Relaxed structures from a DFT study of H2 adsorbed on Si-terminated tetragonal MoSi2(112) precovered with 12.1 Si per nm²

They can include metastable forms and reference structures, such as a clean host or a free molecule. Learned potentials proposed many of the starting structures, and made any amorphous part.

A slab (H2Mo24Si75), relaxed in rev-vdW-DF2 with the first 48 atoms held:
101
Lattice="12.8556 0 0 -3.222 9.6417 0 0 0 25" pbc="T T F"
Si 3.178 3.18 6
Si 9.606 3.18 6
Si -0.039 6.394 6
Si 6.389 6.394 6
Si 3.172 9.608 6
Si 9.6 9.608 6
Si 5.609 2.397 6.673
Si 12.036 2.397 6.673
Si 2.392 5.611 6.673
Si 8.82 5.611 6.673
Si -0.825 8.825 6.673
Si 5.603 8.825 6.673
Mo 1.581 1.583 7.321
Mo 8.009 1.583 7.321
Mo 4.793 4.797 7.321
Mo 11.22 4.797 7.321
Mo 1.576 8.011 7.321
Mo 8.004 8.011 7.321
Si 3.982 0.769 7.968
Si 10.41 0.769 7.968
Si 0.765 3.983 7.968
Si 7.193 3.983 7.968
Si 3.977 7.197 7.968
Si 10.404 7.197 7.968
Si 3.196 3.199 8.641
Si 9.624 3.199 8.641
Si -0.02 6.413 8.641
Si 6.407 6.413 8.641
Si 3.191 9.627 8.641
Si 9.619 9.627 8.641
Mo 5.597 2.385 9.289
Mo 12.024 2.385 9.289
Mo 2.38 5.599 9.289
Mo 8.808 5.599 9.289
Mo -0.836 8.813 9.289
Mo 5.591 8.813 9.289
Si 1.57 1.571 9.937
Si 7.997 1.571 9.937
Si 4.781 4.785 9.937
Si 11.209 4.785 9.937
Si 1.564 7.999 9.937
Si 7.992 7.999 9.937
Si 4 0.787 10.609
Si 10.428 0.787 10.609
Si 0.784 4.001 10.609
Si 7.212 4.001 10.609
Si 3.995 7.215 10.609
Si 10.423 7.215 10.609
Mo 3.178 3.193 11.253
Mo 9.609 3.204 11.309
Mo -0.017 6.394 11.265
Mo 6.395 6.399 11.305
Mo 3.193 9.617 11.314
Mo 9.604 9.617 11.301
Si 5.591 2.378 11.91
Si 12.042 2.378 11.886
Si 2.378 5.626 11.875
Si 8.818 5.6 11.898
Si -0.827 8.818 11.949
Si 5.61 8.804 11.918
Si 1.583 7.991 12.544
Si 1.561 1.55 12.628
Si 8.022 1.581 12.607
Si -1.61 4.834 12.581
Si 4.808 4.815 12.592
Si 8.012 8.055 12.651
Mo 4.021 0.782 13.198
Mo 10.412 0.808 13.191
Mo 0.805 4.015 13.203
Mo -2.371 7.221 13.188
Mo 4.011 7.242 13.21
Mo 7.199 4.018 13.297
Si 3.14 3.081 13.767
Si 9.546 3.112 13.842
Si -0.023 6.345 13.847
Si 6.426 0.004 13.894
Si -3.147 9.569 13.923
Si 6.228 6.402 14.111
Si 8.538 6.151 14.349
Si 11.902 2.663 14.472
Si 2.818 5.338 14.45
Si 5.432 2.579 14.574
Si 5.703 8.897 14.649
Si 1.14 8.303 14.952
Si -1.274 8.344 15.218
Si 2.687 1.077 15.486
Si 11.429 0.484 15.639
Si 8.084 3.181 15.806
Si 1.265 3.274 15.753
Si 3.2 7.424 15.787
Si 10.431 4.041 16.005
Si 6.486 4.929 15.987
Si 10.135 6.465 15.999
Si 7.046 0.955 16.105
Si 4.496 3.83 16.661
Si 4.743 1.526 16.78
Si -0.789 2.511 16.943
Si 2.517 5.119 16.883
Si 4.986 8.694 16.985
H 0.695 7.473 18.587
H 0.216 8.053 18.621

A slab (H2Mo24Si75), relaxed in rev-vdW-DF2 with the first 48 atoms held:
101
Lattice="12.8556 0 0 -3.222 9.6417 0 0 0 25" pbc="T T F"
Si 3.178 3.18 6
Si 9.606 3.18 6
Si -0.039 6.394 6
Si 6.389 6.394 6
Si 3.172 9.608 6
Si 9.6 9.608 6
Si 5.609 2.397 6.673
Si 12.036 2.397 6.673
Si 2.392 5.611 6.673
Si 8.82 5.611 6.673
Si -0.825 8.825 6.673
Si 5.603 8.825 6.673
Mo 1.581 1.583 7.321
Mo 8.009 1.583 7.321
Mo 4.793 4.797 7.321
Mo 11.22 4.797 7.321
Mo 1.576 8.011 7.321
Mo 8.004 8.011 7.321
Si 3.982 0.769 7.968
Si 10.41 0.769 7.968
Si 0.765 3.983 7.968
Si 7.193 3.983 7.968
Si 3.977 7.197 7.968
Si 10.404 7.197 7.968
Si 3.196 3.199 8.641
Si 9.624 3.199 8.641
Si -0.02 6.413 8.641
Si 6.407 6.413 8.641
Si 3.191 9.627 8.641
Si 9.619 9.627 8.641
Mo 5.597 2.385 9.289
Mo 12.024 2.385 9.289
Mo 2.38 5.599 9.289
Mo 8.808 5.599 9.289
Mo -0.836 8.813 9.289
Mo 5.591 8.813 9.289
Si 1.57 1.571 9.937
Si 7.997 1.571 9.937
Si 4.781 4.785 9.937
Si 11.209 4.785 9.937
Si 1.564 7.999 9.937
Si 7.992 7.999 9.937
Si 4 0.787 10.609
Si 10.428 0.787 10.609
Si 0.784 4.001 10.609
Si 7.212 4.001 10.609
Si 3.995 7.215 10.609
Si 10.423 7.215 10.609
Mo 3.178 3.193 11.253
Mo 9.609 3.204 11.309
Mo -0.017 6.394 11.265
Mo 6.395 6.399 11.305
Mo 3.193 9.617 11.314
Mo 9.604 9.617 11.301
Si 5.591 2.378 11.91
Si 12.042 2.379 11.886
Si 2.378 5.626 11.875
Si 8.818 5.6 11.898
Si -0.827 8.818 11.949
Si 5.61 8.804 11.918
Si 1.583 7.991 12.543
Si 1.561 1.55 12.628
Si 8.022 1.581 12.607
Si -1.61 4.834 12.581
Si 4.808 4.816 12.592
Si 8.012 8.055 12.65
Mo 4.021 0.782 13.198
Mo 10.412 0.808 13.191
Mo 0.805 4.015 13.203
Mo -2.371 7.221 13.188
Mo 4.011 7.242 13.21
Mo 7.199 4.018 13.297
Si 3.14 3.081 13.767
Si 9.546 3.112 13.842
Si -0.023 6.345 13.847
Si 6.426 0.004 13.895
Si -3.146 9.569 13.923
Si 6.228 6.402 14.111
Si 8.538 6.151 14.349
Si 11.902 2.663 14.472
Si 2.818 5.338 14.45
Si 5.432 2.579 14.574
Si 5.703 8.897 14.649
Si 1.141 8.302 14.951
Si -1.273 8.345 15.219
Si 2.687 1.079 15.486
Si 11.429 0.483 15.639
Si 8.084 3.18 15.806
Si 1.264 3.273 15.753
Si 3.201 7.424 15.787
Si 10.431 4.039 16.005
Si 6.486 4.929 15.987
Si 10.138 6.463 15.997
Si 7.046 0.955 16.106
Si 4.495 3.831 16.66
Si 4.744 1.528 16.779
Si -0.79 2.509 16.943
Si 2.516 5.12 16.883
Si 4.987 8.694 16.985
H 0.774 7.545 18.597
H 0.348 8.165 18.639

A slab (H2Mo24Si75), relaxed in rev-vdW-DF2 with the first 48 atoms held:
101
Lattice="12.8556 0 0 -3.222 9.6417 0 0 0 25" pbc="T T F"
Si 3.178 3.18 6
Si 9.606 3.18 6
Si -0.039 6.394 6
Si 6.389 6.394 6
Si 3.172 9.608 6
Si 9.6 9.608 6
Si 5.609 2.397 6.673
Si 12.036 2.397 6.673
Si 2.392 5.611 6.673
Si 8.82 5.611 6.673
Si -0.825 8.825 6.673
Si 5.603 8.825 6.673
Mo 1.581 1.583 7.321
Mo 8.009 1.583 7.321
Mo 4.793 4.797 7.321
Mo 11.22 4.797 7.321
Mo 1.576 8.011 7.321
Mo 8.004 8.011 7.321
Si 3.982 0.769 7.968
Si 10.41 0.769 7.968
Si 0.765 3.983 7.968
Si 7.193 3.983 7.968
Si 3.977 7.197 7.968
Si 10.404 7.197 7.968
Si 3.196 3.199 8.641
Si 9.624 3.199 8.641
Si -0.02 6.413 8.641
Si 6.407 6.413 8.641
Si 3.191 9.627 8.641
Si 9.619 9.627 8.641
Mo 5.597 2.385 9.289
Mo 12.024 2.385 9.289
Mo 2.38 5.599 9.289
Mo 8.808 5.599 9.289
Mo -0.836 8.813 9.289
Mo 5.591 8.813 9.289
Si 1.57 1.571 9.937
Si 7.997 1.571 9.937
Si 4.781 4.785 9.937
Si 11.209 4.785 9.937
Si 1.564 7.999 9.937
Si 7.992 7.999 9.937
Si 4 0.787 10.609
Si 10.428 0.787 10.609
Si 0.784 4.001 10.609
Si 7.212 4.001 10.609
Si 3.995 7.215 10.609
Si 10.423 7.215 10.609
Mo 3.178 3.193 11.253
Mo 9.609 3.204 11.308
Mo -0.017 6.394 11.265
Mo 6.395 6.399 11.305
Mo 3.193 9.617 11.314
Mo 9.604 9.617 11.301
Si 5.591 2.378 11.91
Si 12.042 2.379 11.886
Si 2.378 5.626 11.875
Si 8.818 5.6 11.898
Si -0.827 8.818 11.949
Si 5.61 8.804 11.918
Si 1.583 7.991 12.543
Si 1.561 1.55 12.628
Si 8.022 1.581 12.607
Si -1.61 4.834 12.581
Si 4.808 4.816 12.592
Si 8.012 8.055 12.65
Mo 4.021 0.782 13.198
Mo 10.412 0.808 13.191
Mo 0.805 4.015 13.203
Mo -2.371 7.221 13.188
Mo 4.011 7.242 13.21
Mo 7.199 4.018 13.297
Si 3.14 3.081 13.767
Si 9.547 3.112 13.841
Si -0.023 6.345 13.847
Si 6.426 0.004 13.895
Si -3.146 9.569 13.923
Si 6.228 6.402 14.111
Si 8.538 6.151 14.349
Si 11.903 2.663 14.472
Si 2.818 5.338 14.45
Si 5.431 2.58 14.574
Si 5.703 8.898 14.65
Si 1.141 8.302 14.952
Si -1.273 8.345 15.218
Si 2.687 1.078 15.486
Si 11.429 0.483 15.639
Si 8.085 3.18 15.806
Si 1.264 3.273 15.753
Si 3.201 7.424 15.787
Si 10.432 4.038 16.005
Si 6.486 4.929 15.987
Si 10.138 6.463 15.996
Si 7.048 0.954 16.105
Si 4.496 3.83 16.662
Si 4.745 1.526 16.778
Si -0.79 2.509 16.943
Si 2.516 5.119 16.883
Si 4.987 8.693 16.986
H 0.743 7.509 18.595
H 0.307 8.122 18.635

A slab (H2Mo24Si75), relaxed in rev-vdW-DF2 with the first 48 atoms held:
101
Lattice="12.8556 0 0 -3.222 9.6417 0 0 0 25" pbc="T T F"
Si 3.178 3.18 6
Si 9.606 3.18 6
Si -0.039 6.394 6
Si 6.389 6.394 6
Si 3.172 9.608 6
Si 9.6 9.608 6
Si 5.609 2.397 6.673
Si 12.036 2.397 6.673
Si 2.392 5.611 6.673
Si 8.82 5.611 6.673
Si -0.825 8.825 6.673
Si 5.603 8.825 6.673
Mo 1.581 1.583 7.321
Mo 8.009 1.583 7.321
Mo 4.793 4.797 7.321
Mo 11.22 4.797 7.321
Mo 1.576 8.011 7.321
Mo 8.004 8.011 7.321
Si 3.982 0.769 7.968
Si 10.41 0.769 7.968
Si 0.765 3.983 7.968
Si 7.193 3.983 7.968
Si 3.977 7.197 7.968
Si 10.404 7.197 7.968
Si 3.196 3.199 8.641
Si 9.624 3.199 8.641
Si -0.02 6.413 8.641
Si 6.407 6.413 8.641
Si 3.191 9.627 8.641
Si 9.619 9.627 8.641
Mo 5.597 2.385 9.289
Mo 12.024 2.385 9.289
Mo 2.38 5.599 9.289
Mo 8.808 5.599 9.289
Mo -0.836 8.813 9.289
Mo 5.591 8.813 9.289
Si 1.57 1.571 9.937
Si 7.997 1.571 9.937
Si 4.781 4.785 9.937
Si 11.209 4.785 9.937
Si 1.564 7.999 9.937
Si 7.992 7.999 9.937
Si 4 0.787 10.609
Si 10.428 0.787 10.609
Si 0.784 4.001 10.609
Si 7.212 4.001 10.609
Si 3.995 7.215 10.609
Si 10.423 7.215 10.609
Mo 3.178 3.193 11.253
Mo 9.61 3.204 11.308
Mo -0.016 6.394 11.265
Mo 6.395 6.399 11.305
Mo 3.193 9.617 11.314
Mo 9.604 9.617 11.3
Si 5.591 2.378 11.911
Si 12.042 2.378 11.886
Si 2.378 5.626 11.875
Si 8.818 5.6 11.898
Si -0.827 8.818 11.949
Si 5.611 8.804 11.918
Si 1.583 7.991 12.543
Si 1.56 1.55 12.629
Si 8.022 1.581 12.607
Si -1.61 4.835 12.581
Si 4.808 4.815 12.592
Si 8.012 8.056 12.65
Mo 4.02 0.782 13.199
Mo 10.412 0.808 13.191
Mo 0.805 4.015 13.202
Mo -2.37 7.221 13.189
Mo 4.012 7.242 13.21
Mo 7.199 4.018 13.296
Si 3.139 3.081 13.767
Si 9.547 3.113 13.84
Si -0.023 6.345 13.847
Si 6.425 0.003 13.894
Si -3.146 9.569 13.923
Si 6.226 6.401 14.114
Si 8.537 6.152 14.348
Si 2.817 5.338 14.45
Si 11.903 2.663 14.472
Si 5.428 2.586 14.574
Si 5.703 8.897 14.65
Si 1.141 8.302 14.953
Si -1.273 8.345 15.221
Si 2.684 1.079 15.486
Si 11.428 0.484 15.639
Si 8.085 3.18 15.802
Si 1.266 3.274 15.753
Si 3.203 7.423 15.787
Si 10.43 4.039 16.005
Si 6.485 4.926 15.989
Si 10.136 6.463 15.996
Si 7.053 0.953 16.098
Si 4.499 3.827 16.674
Si 4.748 1.522 16.773
Si -0.789 2.511 16.943
Si 2.519 5.12 16.883
Si 4.989 8.692 16.986
H 8.432 2.201 19.22
H 8.2 2.906 19.34
